Relaxed structures from a DFT study of an adlayer of NH2 on Al-terminated Al3Ti(110)

They can include metastable forms and reference structures, such as a clean host or a free molecule. Learned potentials proposed many of the starting structures, and made any amorphous part.

A slab (Al66H42N21Ti18), relaxed in rev-vdW-DF2 with the first 48 atoms held:
147
Lattice="10.842 0 0 -2.7105 12.9145 0 0 0 25" pbc="T T F"
Al 1.355 2.152 6
Al 4.066 2.152 6
Al 6.776 2.152 6
Al 9.487 2.152 6
Al -1.355 6.457 6
Al 1.355 6.457 6
Al 4.066 6.457 6
Al 6.776 6.457 6
Al -1.355 10.762 6
Al 1.355 10.762 6
Al 4.066 10.762 6
Al 6.776 10.762 6
Al 0 0 7.355
Ti 2.711 0 7.355
Al 5.421 0 7.355
Ti 8.132 0 7.355
Ti 0 4.305 7.355
Al 2.71 4.305 7.355
Ti 5.421 4.305 7.355
Al 8.132 4.305 7.355
Al 0 8.61 7.355
Ti 2.711 8.61 7.355
Al 5.421 8.61 7.355
Ti 8.131 8.61 7.355
Al 1.355 2.152 8.71
Al 4.066 2.152 8.71
Al 6.776 2.152 8.71
Al 9.487 2.152 8.71
Al -1.355 6.457 8.71
Al 1.355 6.457 8.71
Al 4.066 6.457 8.71
Al 6.776 6.457 8.71
Al -1.355 10.762 8.71
Al 1.355 10.762 8.71
Al 4.066 10.762 8.71
Al 6.776 10.762 8.71
Ti 0 0 10.066
Al 2.711 0 10.066
Ti 5.421 0 10.066
Al 8.132 0 10.066
Al 0 4.305 10.066
Ti 2.71 4.305 10.066
Al 5.421 4.305 10.066
Ti 8.132 4.305 10.066
Ti 0 8.61 10.066
Al 2.711 8.61 10.066
Ti 5.421 8.61 10.066
Al 8.131 8.61 10.066
Al 1.294 2.129 11.347
Al 4.02 6.435 11.348
Al 6.719 10.74 11.349
Al 6.766 2.158 11.395
Al 9.48 6.46 11.396
Al 1.342 10.764 11.403
Al 4.108 2.094 11.461
Al 9.458 2.12 11.539
Al 1.336 6.416 11.536
Al 6.817 6.403 11.46
Al -1.322 10.715 11.467
Al 4.037 10.722 11.54
Ti -0.088 4.275 12.649
Ti 2.628 8.556 12.638
Ti 5.319 12.884 12.635
Al 2.738 3.846 12.779
Al 8.113 4.26 12.769
Al 5.459 8.187 12.779
Al -0.019 8.556 12.761
Al 8.14 12.506 12.767
Al 2.676 12.845 12.773
Ti 2.641 0.187 12.931
Ti 5.374 4.485 12.922
Ti 8.083 8.796 12.949
H -0.199 1.294 13.834
H 2.562 5.571 13.809
H 5.21 9.905 13.824
Al 6.897 2.076 13.991
Al -1.234 6.403 13.998
Al 1.518 10.641 14.017
N 0.759 0.98 14.142
N 3.516 5.245 14.122
N 6.166 9.595 14.141
Al 1.157 2.808 14.423
Al 3.894 7.086 14.403
Al 6.558 11.426 14.4
H 0.87 5.221 14.721
H 8.954 0.917 14.798
H 3.557 9.513 14.864
Al -1.619 11.11 14.945
Al 3.789 2.452 15.043
N 5.997 5.004 15.028
Al 6.581 6.811 15.007
N 8.648 9.298 15.039
H 0.645 0.528 15.07
N 3.243 0.638 15.057
H 3.392 4.801 15.053
N 0.366 6.031 15.144
H 6.044 9.143 15.07
N 8.468 1.748 15.195
Al 9.523 3.353 15.217
Al 1.439 7.63 15.175
N 3.077 10.352 15.247
Al 4.103 11.98 15.212
H 4.046 0.069 15.33
H 6.805 4.447 15.316
N 5.655 2.242 15.446
N 0.22 10.788 15.421
N 8.424 6.553 15.5
H -1.391 8.824 15.469
H 2.484 0.46 15.733
H 5.248 4.855 15.721
H 7.87 9.2 15.708
H 0.168 9.877 15.942
H 5.917 3.029 16.043
H 5.813 1.408 16.071
H 8.148 1.484 16.14
H 0.058 5.707 16.075
H 8.57 5.719 16.122
H 8.699 7.346 16.084
H 0.499 11.475 16.127
N 0.373 2.794 16.23
N 3.125 7.024 16.206
H 2.809 10.125 16.217
N 5.802 11.434 16.22
N -1.903 12.167 16.527
N 3.514 3.54 16.591
N 6.223 7.881 16.553
H 0.422 1.904 16.746
H 3.151 6.123 16.706
N 0.507 8.346 16.694
H 5.84 10.548 16.745
N 8.8 4.127 16.813
N 3.363 12.764 16.797
H 0.604 3.539 16.894
H 3.301 7.753 16.902
H 5.272 7.883 16.92
H 6.041 12.184 16.876
H 7.987 12.23 16.886
H 2.572 3.612 16.976
H 7.799 4.164 17.026
H 2.365 12.77 17.026
H 0.046 7.609 17.237
H -1.32 11.912 17.333
H 4.133 3.358 17.389
H 6.841 7.719 17.356
H 1.034 8.885 17.388
H 9.242 3.734 17.648
H 3.843 12.455 17.646

A slab (Al66H42N21Ti18), relaxed in rev-vdW-DF2 with the first 48 atoms held:
147
Lattice="10.842 0 0 -2.7105 12.9145 0 0 0 25" pbc="T T F"
Al 1.355 2.152 6
Al 4.066 2.152 6
Al 6.776 2.152 6
Al 9.487 2.152 6
Al -1.355 6.457 6
Al 1.355 6.457 6
Al 4.066 6.457 6
Al 6.776 6.457 6
Al -1.355 10.762 6
Al 1.355 10.762 6
Al 4.066 10.762 6
Al 6.776 10.762 6
Al 0 0 7.355
Ti 2.711 0 7.355
Al 5.421 0 7.355
Ti 8.132 0 7.355
Ti 0 4.305 7.355
Al 2.71 4.305 7.355
Ti 5.421 4.305 7.355
Al 8.132 4.305 7.355
Al 0 8.61 7.355
Ti 2.711 8.61 7.355
Al 5.421 8.61 7.355
Ti 8.131 8.61 7.355
Al 1.355 2.152 8.71
Al 4.066 2.152 8.71
Al 6.776 2.152 8.71
Al 9.487 2.152 8.71
Al -1.355 6.457 8.71
Al 1.355 6.457 8.71
Al 4.066 6.457 8.71
Al 6.776 6.457 8.71
Al -1.355 10.762 8.71
Al 1.355 10.762 8.71
Al 4.066 10.762 8.71
Al 6.776 10.762 8.71
Ti 0 0 10.066
Al 2.711 0 10.066
Ti 5.421 0 10.066
Al 8.132 0 10.066
Al 0 4.305 10.066
Ti 2.71 4.305 10.066
Al 5.421 4.305 10.066
Ti 8.132 4.305 10.066
Ti 0 8.61 10.066
Al 2.711 8.61 10.066
Ti 5.421 8.61 10.066
Al 8.131 8.61 10.066
Al 1.294 2.13 11.349
Al 4.014 6.433 11.348
Al 6.73 10.741 11.35
Al 6.764 2.158 11.403
Al 9.479 6.464 11.394
Al 1.346 10.766 11.404
Al 4.102 2.101 11.467
Al 9.456 2.116 11.542
Al 1.333 6.422 11.537
Al 6.821 6.398 11.461
Al -1.318 10.715 11.467
Al 4.044 10.718 11.539
Ti -0.099 4.282 12.639
Ti 2.632 8.564 12.642
Ti 5.33 12.869 12.633
Al 2.724 3.874 12.768
Al 8.104 4.246 12.775
Al 5.463 8.161 12.78
Al -0.01 8.568 12.764
Al 8.157 12.519 12.766
Al 2.685 12.848 12.767
Ti 2.658 0.186 12.949
Ti 5.366 4.485 12.927
Ti 8.099 8.793 12.942
H -0.222 1.301 13.838
H 2.551 5.588 13.815
H 5.252 9.888 13.806
Al 6.932 2.039 14.012
Al -1.235 6.409 13.988
Al 1.518 10.67 14.019
N 0.739 0.996 14.147
N 3.504 5.261 14.126
N 6.206 9.564 14.121
Al 1.137 2.823 14.409
Al 3.893 7.097 14.417
Al 6.593 11.402 14.387
H 0.848 5.246 14.743
H 3.578 9.547 14.818
H 8.958 0.929 14.886
Al 3.766 2.475 14.981
Al 6.533 6.774 15.045
N 8.683 9.32 15.035
Al -1.58 11.134 14.951
H 0.623 0.542 15.076
N 3.223 0.655 15.057
H 3.381 4.815 15.057
N 5.984 4.96 15.056
H 6.079 9.118 15.053
Al 9.525 3.389 15.224
N 0.349 6.058 15.163
Al 1.436 7.646 15.194
N 3.091 10.371 15.225
Al 4.166 11.97 15.194
N 8.482 1.773 15.262
H 6.784 4.389 15.335
N 5.62 2.195 15.403
N 0.251 10.815 15.448
H 4.023 0.168 15.479
N 8.395 6.571 15.466
H -1.356 8.848 15.471
H 2.44 0.537 15.717
H 5.224 4.787 15.732
H 7.906 9.229 15.705
H 5.585 1.29 15.937
H 8.66 7.38 16.031
H 0.197 9.915 15.983
H 5.9 2.891 16.099
H 0.034 5.741 16.094
H 8.563 5.754 16.103
H 0.536 11.525 16.127
H 8.21 1.555 16.233
N 0.378 2.829 16.228
N 3.118 7.033 16.218
H 2.824 10.088 16.181
N 5.856 11.354 16.204
N -1.906 12.191 16.523
N 3.512 3.548 16.552
N 6.219 7.864 16.582
H 0.419 1.94 16.746
H 3.147 6.13 16.713
N 0.513 8.366 16.716
H 5.877 10.454 16.704
N 3.268 12.712 16.722
N 8.812 4.178 16.821
H 0.621 3.575 16.886
H 2.568 3.614 16.933
H 3.304 7.758 16.915
H 6.044 12.084 16.895
H 7.987 12.183 16.896
H 7.814 4.24 17.043
H 5.278 7.882 16.974
H 4.117 3.322 17.35
H 0.043 7.632 17.256
H -1.291 11.993 17.32
H 2.83 11.986 17.298
H 6.512 0.365 17.388
H 6.858 7.729 17.373
H 1.047 8.893 17.415
H 9.262 3.804 17.66

A slab (Al66H42N21Ti18), relaxed in rev-vdW-DF2 with the first 48 atoms held:
147
Lattice="10.842 0 0 -2.7105 12.9145 0 0 0 25" pbc="T T F"
Al 1.355 2.152 6
Al 4.066 2.152 6
Al 6.776 2.152 6
Al 9.487 2.152 6
Al -1.355 6.457 6
Al 1.355 6.457 6
Al 4.066 6.457 6
Al 6.776 6.457 6
Al -1.355 10.762 6
Al 1.355 10.762 6
Al 4.066 10.762 6
Al 6.776 10.762 6
Al 0 0 7.355
Ti 2.711 0 7.355
Al 5.421 0 7.355
Ti 8.132 0 7.355
Ti 0 4.305 7.355
Al 2.71 4.305 7.355
Ti 5.421 4.305 7.355
Al 8.132 4.305 7.355
Al 0 8.61 7.355
Ti 2.711 8.61 7.355
Al 5.421 8.61 7.355
Ti 8.131 8.61 7.355
Al 1.355 2.152 8.71
Al 4.066 2.152 8.71
Al 6.776 2.152 8.71
Al 9.487 2.152 8.71
Al -1.355 6.457 8.71
Al 1.355 6.457 8.71
Al 4.066 6.457 8.71
Al 6.776 6.457 8.71
Al -1.355 10.762 8.71
Al 1.355 10.762 8.71
Al 4.066 10.762 8.71
Al 6.776 10.762 8.71
Ti 0 0 10.066
Al 2.711 0 10.066
Ti 5.421 0 10.066
Al 8.132 0 10.066
Al 0 4.305 10.066
Ti 2.71 4.305 10.066
Al 5.421 4.305 10.066
Ti 8.132 4.305 10.066
Ti 0 8.61 10.066
Al 2.711 8.61 10.066
Ti 5.421 8.61 10.066
Al 8.131 8.61 10.066
Al 1.274 2.129 11.343
Al 4.015 6.445 11.343
Al 1.366 10.747 11.295
Al 6.74 10.714 11.325
Al 6.766 2.143 11.411
Al -1.338 6.471 11.371
Al -1.318 10.713 11.438
Al 4.103 2.104 11.453
Al 6.846 6.373 11.47
Al 1.349 6.458 11.523
Al 4.077 10.743 11.475
Al 9.452 2.104 11.552
Ti 5.364 12.803 12.647
Ti -0.109 4.309 12.666
Al 2.646 12.829 12.716
Al 2.714 3.89 12.763
Al 8.095 4.202 12.786
Al 5.498 8.067 12.796
Al 0.027 8.586 12.774
Ti 2.68 8.721 12.804
Al 8.103 12.43 12.817
Ti 2.547 0.172 12.928
Ti 5.358 4.445 12.921
Ti 8.137 8.81 12.912
H -0.27 1.289 13.796
H 2.564 5.617 13.787
Al 1.244 10.86 13.835
Al 9.464 6.402 13.926
H 5.387 9.723 13.865
Al 6.946 1.96 14.031
N 0.679 0.978 14.129
N 3.513 5.27 14.093
N 6.373 9.472 14.137
Al 1.116 2.789 14.383
Al 3.856 7.123 14.464
H 0.778 5.166 14.644
Al 6.491 11.351 14.597
Al 3.849 11.615 14.688
H 8.983 0.864 14.93
Al 3.844 2.426 14.899
N 3.184 0.648 15.005
H 3.386 4.805 15.012
N 0.235 5.977 15.034
N -1.959 9.45 14.992
N 3.524 9.706 15.047
Al -1.18 11.197 15.013
H 0.565 0.53 15.066
N 5.948 4.843 15.086
H 6.288 9.017 15.067
Al 9.51 3.335 15.224
Al 6.375 6.685 15.207
Al 1.31 7.567 15.181
N 8.488 1.707 15.279
H 6.758 4.275 15.34
H -1.199 8.825 15.273
H 3.989 0.135 15.382
N 8.284 6.622 15.424
N 5.65 2.022 15.453
H 4.33 9.333 15.579
H 2.434 0.571 15.71
H 5.18 4.609 15.736
H 8.173 9.411 15.739
H 2.765 9.698 15.74
N 0.636 10.81 15.667
H 5.625 1.076 15.91
H 8.537 7.467 15.941
H -0.101 5.671 15.961
H 8.514 5.833 16.084
H 8.192 1.484 16.241
H 5.935 2.669 16.196
N 0.382 2.807 16.209
N 2.968 6.982 16.208
H 0.739 9.928 16.216
H 0.967 11.562 16.277
N 6.43 11.108 16.448
N 3.327 12.302 16.414
N 3.515 3.505 16.456
N -1.728 12.268 16.485
H 3.026 6.049 16.639
H 0.428 1.908 16.713
H 2.548 3.56 16.775
N 8.819 4.212 16.773
N 6.163 7.695 16.789
N 0.584 8.264 16.797
H 8.187 11.962 16.816
H 0.611 3.546 16.88
H 3.156 7.668 16.945
H 6.325 10.178 16.866
H 4.079 12.749 16.95
H 7.822 4.262 16.996
H -0.378 8.538 17.003
H 2.974 11.574 17.043
H 6.004 11.788 17.076
H 5.25 7.782 17.235
H 4.061 3.241 17.284
H -1.089 12.198 17.284
H 6.85 7.587 17.543
H 9.275 3.89 17.631
H 0.921 7.755 17.618

A slab (Al66H42N21Ti18), relaxed in rev-vdW-DF2 with the first 48 atoms held:
147
Lattice="10.842 0 0 -2.7105 12.9145 0 0 0 25" pbc="T T F"
Al 1.355 2.152 6
Al 4.066 2.152 6
Al 6.776 2.152 6
Al 9.487 2.152 6
Al -1.355 6.457 6
Al 1.355 6.457 6
Al 4.066 6.457 6
Al 6.776 6.457 6
Al -1.355 10.762 6
Al 1.355 10.762 6
Al 4.066 10.762 6
Al 6.776 10.762 6
Al 0 0 7.355
Ti 2.711 0 7.355
Al 5.421 0 7.355
Ti 8.132 0 7.355
Ti 0 4.305 7.355
Al 2.71 4.305 7.355
Ti 5.421 4.305 7.355
Al 8.132 4.305 7.355
Al 0 8.61 7.355
Ti 2.711 8.61 7.355
Al 5.421 8.61 7.355
Ti 8.131 8.61 7.355
Al 1.355 2.152 8.71
Al 4.066 2.152 8.71
Al 6.776 2.152 8.71
Al 9.487 2.152 8.71
Al -1.355 6.457 8.71
Al 1.355 6.457 8.71
Al 4.066 6.457 8.71
Al 6.776 6.457 8.71
Al -1.355 10.762 8.71
Al 1.355 10.762 8.71
Al 4.066 10.762 8.71
Al 6.776 10.762 8.71
Ti 0 0 10.066
Al 2.711 0 10.066
Ti 5.421 0 10.066
Al 8.132 0 10.066
Al 0 4.305 10.066
Ti 2.71 4.305 10.066
Al 5.421 4.305 10.066
Ti 8.132 4.305 10.066
Ti 0 8.61 10.066
Al 2.711 8.61 10.066
Ti 5.421 8.61 10.066
Al 8.131 8.61 10.066
Al 1.3 2.08 11.304
Al 4.008 6.417 11.35
Al 1.377 10.74 11.274
Al 6.73 10.726 11.336
Al 4.129 2.099 11.419
Al 9.54 2.062 11.363
Al 6.73 6.447 11.359
Al -1.33 6.54 11.419
Al 1.376 6.472 11.412
Al 6.769 2.174 11.521
Al -1.31 10.711 11.464
Al 4.062 10.754 11.487
Al 5.38 8.223 12.629
Ti -0.043 4.443 12.71
Al 2.625 12.857 12.746
Ti 5.337 12.869 12.749
Al 2.66 3.654 12.831
Ti 5.352 4.389 12.845
Al 0.044 8.516 12.754
Ti 2.689 8.68 12.808
Ti 8.079 8.764 12.811
Al 8.085 12.407 12.866
Ti 2.565 0.183 12.956
Al 8.084 5.398 13.251
Al 8.65 2.856 13.598
H 2.585 5.551 13.653
Al 1.131 10.819 13.78
H 5.35 9.677 13.938
N 3.471 5.08 13.976
N 6.316 9.277 14.084
N 0.557 0.83 14.344
H 10.338 0.791 14.333
Al 0.671 2.68 14.347
Al 4.006 6.915 14.45
Al 6.461 11.252 14.572
Al 3.735 11.352 14.583
N 0.27 5.476 14.693
Al 4.033 2.138 14.845
H 3.308 4.64 14.907
H -0.716 5.621 14.943
H 6.206 8.696 14.938
N 8.813 9.087 14.918
N 3.41 9.411 14.915
N 3.197 0.443 15.05
Al 7.365 1.078 15.009
N 5.867 4.437 14.988
Al 1.077 7.194 14.985
Al -1.381 10.911 14.952
N 8.023 6.166 15.081
H 8.493 7.074 15.062
H 0.774 0.347 15.242
H 6.671 3.823 15.191
H -1.223 8.538 15.222
H 1.257 12.778 15.402
H 0.62 4.907 15.472
H 4.183 9.017 15.489
H 5.078 4.138 15.582
H 8.085 8.972 15.64
H 2.615 9.425 15.568
N 0.462 10.538 15.563
Al 6.188 6.222 15.653
H 2.467 0.393 15.776
N 5.691 1.686 15.808
H 8.478 5.596 15.827
N 2.735 6.762 15.971
H 0.529 9.599 16.019
N 3.399 3.295 16.248
H 5.44 0.827 16.34
Al 9.137 2.801 16.253
H 0.749 11.224 16.267
N 0.243 2.724 16.37
H 2.392 3.243 16.398
H 2.8 5.833 16.415
N 3.209 11.814 16.412
H 5.871 2.408 16.516
N 6.369 11.078 16.467
N -1.74 11.947 16.512
N 0.315 7.858 16.608
H 2.902 7.442 16.719
H 8.914 0.212 16.831
N 8.382 1.103 16.767
H 0.587 1.863 16.817
H 5.42 10.895 16.81
H 8.135 12.028 16.843
H -0.67 7.967 16.86
H 2.82 11.027 16.942
H 0.514 3.497 16.991
H 6.984 10.419 16.952
H 3.899 12.238 17.04
H 3.824 3.134 17.168
H -1.168 11.684 17.321
N 8.716 4.191 17.362
H 0.756 7.425 17.424
H 7.763 4.525 17.549
N 6.305 6.262 17.505
H 7.856 1.191 17.645
H 7.139 6.608 17.982
H 5.498 6.531 18.068
H 9.267 4.355 18.208
